Relaxed surfaces of Ca2Os3Li (P63/mmc)

Miller indices refer to the conventional cell with roughly a = 5.1 Å, c = 9.1 Å. A slab's termination, or an adsorbate's site, needn't be the most stable one. Unless it was free, the lattice is the bulk crystal's, which may come from another functional.

A (0001) slab (8 Ca, 4 Li and 12 Os atoms), relaxed in RPBE:
24
Lattice="5.234 0 0 0 9.0655 0 0 0 24.4679" pbc="T T F"
Li 0 9.026 7.601
Ca 2.617 1.714 8.193
Ca 0 5.869 8.232
Os 0 1.512 9.809
Os 1.316 8.301 9.791
Os 3.918 8.301 9.791
Os 2.617 6.041 9.925
Os 1.305 3.779 9.965
Os 3.929 3.779 9.965
Ca 2.617 1.491 11.578
Ca 0 6.061 11.622
Li 0 -0.001 12.171
Li 2.617 4.533 12.297
Ca 2.617 7.537 12.846
Ca 0 3.041 12.89
Os 1.312 0.754 14.503
Os 3.922 0.754 14.503
Os 0 7.557 14.543
Os 2.617 3.021 14.659
Os 1.301 5.297 14.677
Os 3.933 5.297 14.677
Ca 2.617 7.729 16.236
Ca 0 2.819 16.274
Li 2.617 4.572 16.867

A (0001) slab with N added as an adsorbate (16 Ca, 8 Li, 1 N and 24 Os atoms), relaxed in RPBE with the first 26 atoms held:
49
Lattice="5.234 9.0655 0 -5.234 9.0655 0 0 0 24.4679" pbc="T T F"
Li 0 9.026 6.351
Li 0 18.092 6.351
Ca -2.617 10.779 6.943
Ca 2.617 10.779 6.943
Ca 0 5.869 6.982
Ca 0 14.935 6.982
Os -3.918 8.301 8.541
Os -1.316 8.301 8.541
Os 1.316 8.301 8.541
Os 3.918 8.301 8.541
Os 0 1.512 8.559
Os 0 10.577 8.559
Os -1.305 3.779 8.715
Os 1.305 3.779 8.715
Os -2.617 6.041 8.675
Os 2.617 6.041 8.675
Os -1.305 12.845 8.715
Os 1.305 12.845 8.715
Ca -2.617 10.557 10.328
Ca 2.617 10.557 10.328
Ca 0 6.061 10.372
Ca 0 15.127 10.372
Li 0 -0.001 10.921
Li 0 9.065 10.921
Li -2.617 4.533 11.047
Li 2.617 4.533 11.047
Ca 0 3.047 11.646
Ca -2.609 7.535 11.605
Ca 2.609 7.535 11.605
Ca 0 12.096 11.646
Os -1.401 9.865 13.233
Os 1.401 9.866 13.232
Os 0 7.472 13.311
Os -3.95 9.828 13.255
Os 3.95 9.828 13.255
Os 0 16.615 13.3
Os -2.637 12.106 13.424
Os 2.636 12.107 13.424
Os -1.293 14.364 13.439
Os 1.293 14.364 13.439
Os -1.31 5.276 13.452
Os 1.31 5.276 13.452
N 0.001 9.115 14.509
Ca -2.576 7.759 14.991
Ca 2.575 7.76 14.991
Ca 0 11.757 15.042
Ca 0 2.823 15.07
Li -2.565 13.637 15.642
Li 2.565 13.637 15.642

A (0001) slab with N added as an adsorbate (16 Ca, 8 Li, 1 N and 24 Os atoms), relaxed in RPBE with the first 26 atoms held:
49
Lattice="5.234 9.0655 0 -5.234 9.0655 0 0 0 24.4679" pbc="T T F"
Li 0 9.026 6.351
Li 0 18.092 6.351
Ca -2.617 10.779 6.943
Ca 2.617 10.779 6.943
Ca 0 5.869 6.982
Ca 0 14.935 6.982
Os -3.918 8.301 8.541
Os -1.316 8.301 8.541
Os 1.316 8.301 8.541
Os 3.918 8.301 8.541
Os 0 1.512 8.559
Os 0 10.577 8.559
Os -1.305 3.779 8.715
Os 1.305 3.779 8.715
Os -2.617 6.041 8.675
Os 2.617 6.041 8.675
Os -1.305 12.845 8.715
Os 1.305 12.845 8.715
Ca -2.617 10.557 10.328
Ca 2.617 10.557 10.328
Ca 0 6.061 10.372
Ca 0 15.127 10.372
Li 0 -0.001 10.921
Li 0 9.065 10.921
Li -2.617 4.533 11.047
Li 2.617 4.533 11.047
Ca 2.617 7.533 11.593
Ca -2.617 7.554 11.601
Ca 0.018 3.045 11.654
Ca -0.018 12.111 11.654
Os -4.014 9.774 13.239
Os -1.22 9.774 13.239
Os 1.338 9.821 13.25
Os 3.896 9.821 13.25
Os 0.023 7.542 13.288
Os -0.023 16.607 13.288
Os -1.306 5.308 13.444
Os 1.305 5.32 13.449
Os 2.617 12.109 13.423
Os -1.305 14.385 13.449
Os 1.306 14.374 13.444
Os -2.617 12.157 13.467
N -2.617 10.405 14.566
Ca 0.013 2.804 15.033
Ca -2.617 7.842 15.004
Ca 2.617 7.76 15.021
Ca -0.013 11.869 15.033
Li -2.617 4.604 15.633
Li 2.617 4.66 15.649

A (0001) slab with N added as an adsorbate (16 Ca, 8 Li, 1 N and 24 Os atoms), relaxed in RPBE with the first 26 atoms held:
49
Lattice="5.234 9.0655 0 -5.234 9.0655 0 0 0 24.4679" pbc="T T F"
Li 0 9.026 6.351
Li 0 18.092 6.351
Ca -2.617 10.779 6.943
Ca 2.617 10.779 6.943
Ca 0 5.869 6.982
Ca 0 14.935 6.982
Os -3.918 8.301 8.541
Os -1.316 8.301 8.541
Os 1.316 8.301 8.541
Os 3.918 8.301 8.541
Os 0 1.512 8.559
Os 0 10.577 8.559
Os -1.305 3.779 8.715
Os 1.305 3.779 8.715
Os -2.617 6.041 8.675
Os 2.617 6.041 8.675
Os -1.305 12.845 8.715
Os 1.305 12.845 8.715
Ca -2.617 10.557 10.328
Ca 2.617 10.557 10.328
Ca 0 6.061 10.372
Ca 0 15.127 10.372
Li 0 -0.001 10.921
Li 0 9.065 10.921
Li -2.617 4.533 11.047
Li 2.617 4.533 11.047
Ca -0.012 3.024 11.607
Ca -2.605 7.536 11.58
Ca 2.618 7.529 11.658
Ca -0.016 12.133 11.694
Os -3.981 9.786 13.242
Os -1.258 5.319 13.311
Os 0.032 7.535 13.278
Os -1.302 9.839 13.255
Os 1.3 9.827 13.272
Os 3.917 9.778 13.272
Os 2.592 12.075 13.317
Os 1.349 5.218 13.449
Os -2.689 12.007 13.376
Os 1.404 14.378 13.384
Os 0.033 16.531 13.397
Os -1.342 14.388 13.964
Ca -0.224 2.877 14.978
Ca -2.409 7.716 14.955
Ca 2.507 7.753 15.084
Ca 0.072 11.927 15.124
Li 2.361 4.299 15.798
N -1.136 14.059 15.763
Li 0.344 15.198 15.783

A (0001) slab with O added as an adsorbate (16 Ca, 8 Li, 1 O and 24 Os atoms), relaxed in RPBE with the first 26 atoms held:
49
Lattice="5.234 9.0655 0 -5.234 9.0655 0 0 0 24.4679" pbc="T T F"
Li 0 9.026 6.351
Li 0 18.092 6.351
Ca -2.617 10.779 6.943
Ca 2.617 10.779 6.943
Ca 0 5.869 6.982
Ca 0 14.935 6.982
Os -3.918 8.301 8.541
Os -1.316 8.301 8.541
Os 1.316 8.301 8.541
Os 3.918 8.301 8.541
Os 0 1.512 8.559
Os 0 10.577 8.559
Os -1.305 3.779 8.715
Os 1.305 3.779 8.715
Os -2.617 6.041 8.675
Os 2.617 6.041 8.675
Os -1.305 12.845 8.715
Os 1.305 12.845 8.715
Ca -2.617 10.557 10.328
Ca 2.617 10.557 10.328
Ca 0 6.061 10.372
Ca 0 15.127 10.372
Li 0 -0.001 10.921
Li 0 9.065 10.921
Li -2.617 4.533 11.047
Li 2.617 4.533 11.047
Ca -2.613 7.527 11.59
Ca 2.613 7.527 11.59
Ca 0 12.122 11.649
Ca 0 3.046 11.688
Os -3.907 9.802 13.224
Os 3.907 9.802 13.224
Os 0 7.573 13.295
Os -1.304 9.836 13.277
Os 1.304 9.836 13.277
Os 0 16.612 13.285
Os -1.299 5.307 13.379
Os 1.299 5.307 13.379
Os -2.637 12.09 13.387
Os 2.637 12.09 13.387
Os -1.309 14.362 13.406
Os 1.309 14.362 13.406
Ca -2.64 7.686 14.973
Ca 2.64 7.686 14.973
Ca 0 12.051 15.043
Ca 0 2.36 15.375
Li -1.375 4.728 15.983
Li 1.375 4.728 15.983
O 0 3.93 16.759

A (0001) slab with O added as an adsorbate (16 Ca, 8 Li, 1 O and 24 Os atoms), relaxed in RPBE with the first 26 atoms held:
49
Lattice="5.234 9.0655 0 -5.234 9.0655 0 0 0 24.4679" pbc="T T F"
Li 0 9.026 6.351
Li 0 18.092 6.351
Ca -2.617 10.779 6.943
Ca 2.617 10.779 6.943
Ca 0 5.869 6.982
Ca 0 14.935 6.982
Os -3.918 8.301 8.541
Os -1.316 8.301 8.541
Os 1.316 8.301 8.541
Os 3.918 8.301 8.541
Os 0 1.512 8.559
Os 0 10.577 8.559
Os -1.305 3.779 8.715
Os 1.305 3.779 8.715
Os -2.617 6.041 8.675
Os 2.617 6.041 8.675
Os -1.305 12.845 8.715
Os 1.305 12.845 8.715
Ca -2.617 10.557 10.328
Ca 2.617 10.557 10.328
Ca 0 6.061 10.372
Ca 0 15.127 10.372
Li 0 -0.001 10.921
Li 0 9.065 10.921
Li -2.617 4.533 11.047
Li 2.617 4.533 11.047
Ca -2.617 7.499 11.604
Ca 2.617 7.55 11.615
Ca -0.022 3.047 11.686
Ca 0.021 12.112 11.686
Os -3.912 9.794 13.204
Os -1.322 9.794 13.208
Os -2.616 12.084 13.181
Os 0 7.547 13.311
Os 1.287 9.835 13.296
Os 3.948 9.836 13.296
Os 0.001 16.612 13.311
Os 1.31 5.298 13.404
Os 2.617 12.051 13.44
Os -1.308 14.364 13.405
Os -1.292 5.265 13.463
Os 1.294 14.329 13.464
Ca -2.619 7.679 14.984
Ca 2.618 7.755 14.985
Ca 0.721 2.645 15.428
Ca -0.705 11.713 15.423
Li 2.627 13.407 15.627
Li 2.622 4.684 15.765
O -2.61 12.115 16.465

A (0001) slab with O added as an adsorbate (16 Ca, 8 Li, 1 O and 24 Os atoms), relaxed in RPBE with the first 26 atoms held:
49
Lattice="5.234 9.0655 0 -5.234 9.0655 0 0 0 24.4679" pbc="T T F"
Li 0 9.026 6.351
Li 0 18.092 6.351
Ca -2.617 10.779 6.943
Ca 2.617 10.779 6.943
Ca 0 5.869 6.982
Ca 0 14.935 6.982
Os -3.918 8.301 8.541
Os -1.316 8.301 8.541
Os 1.316 8.301 8.541
Os 3.918 8.301 8.541
Os 0 1.512 8.559
Os 0 10.577 8.559
Os -1.305 3.779 8.715
Os 1.305 3.779 8.715
Os -2.617 6.041 8.675
Os 2.617 6.041 8.675
Os -1.305 12.845 8.715
Os 1.305 12.845 8.715
Ca -2.617 10.557 10.328
Ca 2.617 10.557 10.328
Ca 0 6.061 10.372
Ca 0 15.127 10.372
Li 0 -0.001 10.921
Li 0 9.065 10.921
Li -2.617 4.533 11.047
Li 2.617 4.533 11.047
Ca -2.616 7.537 11.608
Ca 2.615 7.535 11.606
Ca 0 12.106 11.631
Ca -0.005 3.033 11.66
Os 1.306 5.299 13.326
Os -3.927 9.827 13.274
Os -1.307 9.814 13.297
Os 1.309 9.814 13.274
Os 3.924 9.821 13.269
Os 2.623 12.083 13.332
Os -0.007 16.611 13.284
Os -1.322 5.289 13.369
Os -0.007 7.549 13.373
Os -2.615 12.073 13.36
Os -1.313 14.346 13.426
Os 1.296 14.356 13.361
Ca -2.72 7.628 15.003
Ca 2.681 7.683 15.005
Ca 0.092 12.006 15.022
Ca -0.075 2.862 15.312
Li 2.308 4.402 15.792
Li 0.027 5.695 15.788
O 0.748 4.312 16.627

A (0001) slab (16 Ca, 8 Li and 24 Os atoms), relaxed in RPBE with the first 26 atoms held:
48
Lattice="5.234 9.0655 0 -5.234 9.0655 0 0 0 24.4679" pbc="T T F"
Li 0 9.026 6.351
Li 0 18.092 6.351
Ca -2.617 10.779 6.943
Ca 2.617 10.779 6.943
Ca 0 5.869 6.982
Ca 0 14.935 6.982
Os -3.918 8.301 8.541
Os -1.316 8.301 8.541
Os 1.316 8.301 8.541
Os 3.918 8.301 8.541
Os 0 1.512 8.559
Os 0 10.577 8.559
Os -1.305 3.779 8.715
Os 1.305 3.779 8.715
Os -2.617 6.041 8.675
Os 2.617 6.041 8.675
Os -1.305 12.845 8.715
Os 1.305 12.845 8.715
Ca -2.617 10.557 10.328
Ca 2.617 10.557 10.328
Ca 0 6.061 10.372
Ca 0 15.127 10.372
Li 0 -0.001 10.921
Li 0 9.065 10.921
Li -2.617 4.533 11.047
Li 2.617 4.533 11.047
Ca 0 3.04 11.637
Ca -2.617 7.537 11.596
Ca 2.617 7.537 11.596
Ca 0 12.107 11.64
Os -3.922 9.819 13.247
Os 3.922 9.819 13.247
Os 0 7.56 13.289
Os -1.311 9.822 13.251
Os 1.311 9.822 13.251
Os 0 16.623 13.29
Os -1.299 5.297 13.424
Os 1.299 5.297 13.424
Os -2.618 12.086 13.409
Os 2.618 12.086 13.409
Os -1.301 14.363 13.431
Os 1.301 14.363 13.431
Ca 0 2.809 15.016
Ca -2.617 7.732 14.979
Ca 2.617 7.732 14.979
Ca 0 11.895 15.019
Li -2.594 4.576 15.611
Li 2.594 4.576 15.611
